Relaxed structures: monolayer PtTe2 on Zr(0001)

The learned potential PET-MAD placed the sheet on the contact. DFT then relaxed the sheet and the contact's outer planes.

The sheet on a slab of the contact (Pt9Te18Zr52), relaxed in r2SCAN+rVV10:
79
Lattice="11.8758 0 0 -5.9379 10.2847 0 0 0 26.9265" pbc="T T F"
Zr 5.024 0.264 7.035
Zr 8.222 1.055 7.035
Zr -0.457 1.846 7.035
Zr 2.741 2.637 7.035
Zr 5.938 3.428 7.035
Zr 9.135 4.219 7.035
Zr 0.457 5.011 7.035
Zr 3.654 5.802 7.035
Zr 6.851 6.593 7.035
Zr -1.827 7.384 7.035
Zr 1.37 8.175 7.035
Zr 4.568 8.966 7.035
Zr -4.111 9.757 7.035
Zr 0 0 9.414
Zr 3.197 0.791 9.414
Zr 6.395 1.582 9.414
Zr 9.592 2.373 9.414
Zr 0.913 3.164 9.414
Zr 4.111 3.956 9.414
Zr 7.308 4.747 9.414
Zr -1.37 5.538 9.414
Zr 1.827 6.329 9.414
Zr 5.024 7.12 9.414
Zr -3.654 7.911 9.414
Zr -0.457 8.703 9.414
Zr 2.741 9.494 9.414
Zr 5.024 0.264 12.045
Zr 8.222 1.055 12.045
Zr -0.457 1.846 12.045
Zr 2.741 2.637 12.045
Zr 5.938 3.428 12.045
Zr 9.135 4.219 12.045
Zr 0.457 5.011 12.045
Zr 3.654 5.802 12.045
Zr 6.851 6.593 12.045
Zr -1.827 7.384 12.045
Zr 1.37 8.175 12.045
Zr 4.568 8.966 12.045
Zr -4.111 9.757 12.045
Zr 11.748 0.046 14.416
Zr 7.414 4.83 14.42
Zr 1.849 6.196 14.418
Zr 5.025 7.119 14.371
Zr 9.592 2.308 14.516
Zr 0.961 3.197 14.515
Zr 4.355 3.983 14.52
Zr -1.423 5.57 14.513
Zr -3.803 8.111 14.515
Zr 2.641 9.266 14.52
Zr 3.199 0.892 14.649
Zr 6.477 1.526 14.653
Zr -0.55 8.66 14.651
Te -0.929 3.695 16.832
Te 1.174 0.047 16.899
Te 5.013 0.263 16.945
Te 8.964 0.494 16.896
Te 2.84 3.576 16.893
Te 6.739 3.699 16.901
Te -2.712 7.009 16.893
Te 1.181 7.33 16.897
Te 5.006 7.125 17.146
Pt 2.994 1.307 18.434
Pt 10.95 1.426 18.448
Pt 6.922 1.491 18.436
Pt 1.037 4.83 18.443
Pt 8.973 4.827 18.446
Pt -0.823 8.277 18.431
Pt 4.851 4.828 18.517
Pt 7.07 8.135 18.522
Pt 3.1 8.402 18.52
Te 1.042 2.452 19.842
Te 8.885 2.613 19.846
Te -0.841 6.014 19.839
Te 4.854 2.522 19.89
Te 6.945 5.824 19.857
Te 2.91 6.086 19.857
Te -2.803 9.283 19.888
Te 5.16 9.46 19.856
Te 1.105 9.555 19.889

The sheet on a slab of the contact (Pt9Te18Zr65), relaxed in r2SCAN+rVV10:
92
Lattice="11.8758 0 0 -5.9379 10.2847 0 0 0 29.4879" pbc="T T F"
Zr 0 0 7.06
Zr 3.197 0.791 7.06
Zr 6.395 1.582 7.06
Zr 9.592 2.373 7.06
Zr 0.913 3.164 7.06
Zr 4.111 3.956 7.06
Zr 7.308 4.747 7.06
Zr -1.37 5.538 7.06
Zr 1.827 6.329 7.06
Zr 5.024 7.12 7.06
Zr -3.654 7.911 7.06
Zr -0.457 8.703 7.06
Zr 2.741 9.494 7.06
Zr 5.024 0.264 9.439
Zr 8.222 1.055 9.439
Zr -0.457 1.846 9.439
Zr 2.741 2.637 9.439
Zr 5.938 3.428 9.439
Zr 9.135 4.219 9.439
Zr 0.457 5.011 9.439
Zr 3.654 5.802 9.439
Zr 6.851 6.593 9.439
Zr -1.827 7.384 9.439
Zr 1.37 8.175 9.439
Zr 4.568 8.966 9.439
Zr -4.111 9.757 9.439
Zr 0 0 12.043
Zr 3.197 0.791 12.043
Zr 6.395 1.582 12.043
Zr 9.592 2.373 12.043
Zr 0.913 3.164 12.043
Zr 4.111 3.956 12.043
Zr 7.308 4.747 12.043
Zr -1.37 5.538 12.043
Zr 1.827 6.329 12.043
Zr 5.024 7.12 12.043
Zr -3.654 7.911 12.043
Zr -0.457 8.703 12.043
Zr 2.741 9.494 12.043
Zr 5.024 0.264 14.58
Zr 8.222 1.055 14.58
Zr -0.457 1.846 14.58
Zr 2.741 2.637 14.58
Zr 5.938 3.428 14.58
Zr 9.135 4.219 14.58
Zr 0.457 5.011 14.58
Zr 3.654 5.802 14.58
Zr 6.851 6.593 14.58
Zr -1.827 7.384 14.58
Zr 1.37 8.175 14.58
Zr 4.568 8.966 14.58
Zr -4.111 9.757 14.58
Zr 6.396 1.583 16.91
Zr 3.211 0.669 16.964
Zr 7.195 4.799 16.966
Zr 2.842 9.566 16.968
Zr 11.814 0.03 17.062
Zr 9.449 2.569 17.061
Zr 4.014 3.734 17.06
Zr 5.027 7.048 17.063
Zr -3.596 7.952 17.063
Zr -0.217 8.729 17.063
Zr 0.82 3.12 17.188
Zr -1.364 5.641 17.192
Zr 1.909 6.269 17.189
Te 10.536 1.472 19.443
Te 4.407 5.218 19.447
Te -1.709 8.316 19.446
Te 6.39 8.43 19.371
Te 2.553 1.781 19.453
Te 8.491 4.79 19.454
Te 0.455 5.003 19.493
Te 2.191 8.433 19.453
Te 6.388 1.573 19.683
Pt 0.552 2.733 20.984
Pt -1.561 6.049 20.985
Pt 2.37 6.224 20.986
Pt 6.4 6.155 20.979
Pt -3.522 9.573 20.977
Pt 4.414 9.561 20.976
Pt 8.451 2.59 21.066
Pt 4.478 2.849 21.068
Pt 0.301 9.564 21.065
Te 8.334 0.276 22.402
Te 0.529 0.46 22.38
Te 4.289 0.533 22.402
Te -1.425 3.743 22.44
Te 6.541 3.908 22.402
Te 2.481 4.005 22.441
Te -3.518 7.201 22.384
Te 0.304 7.258 22.442
Te 4.347 7.343 22.382
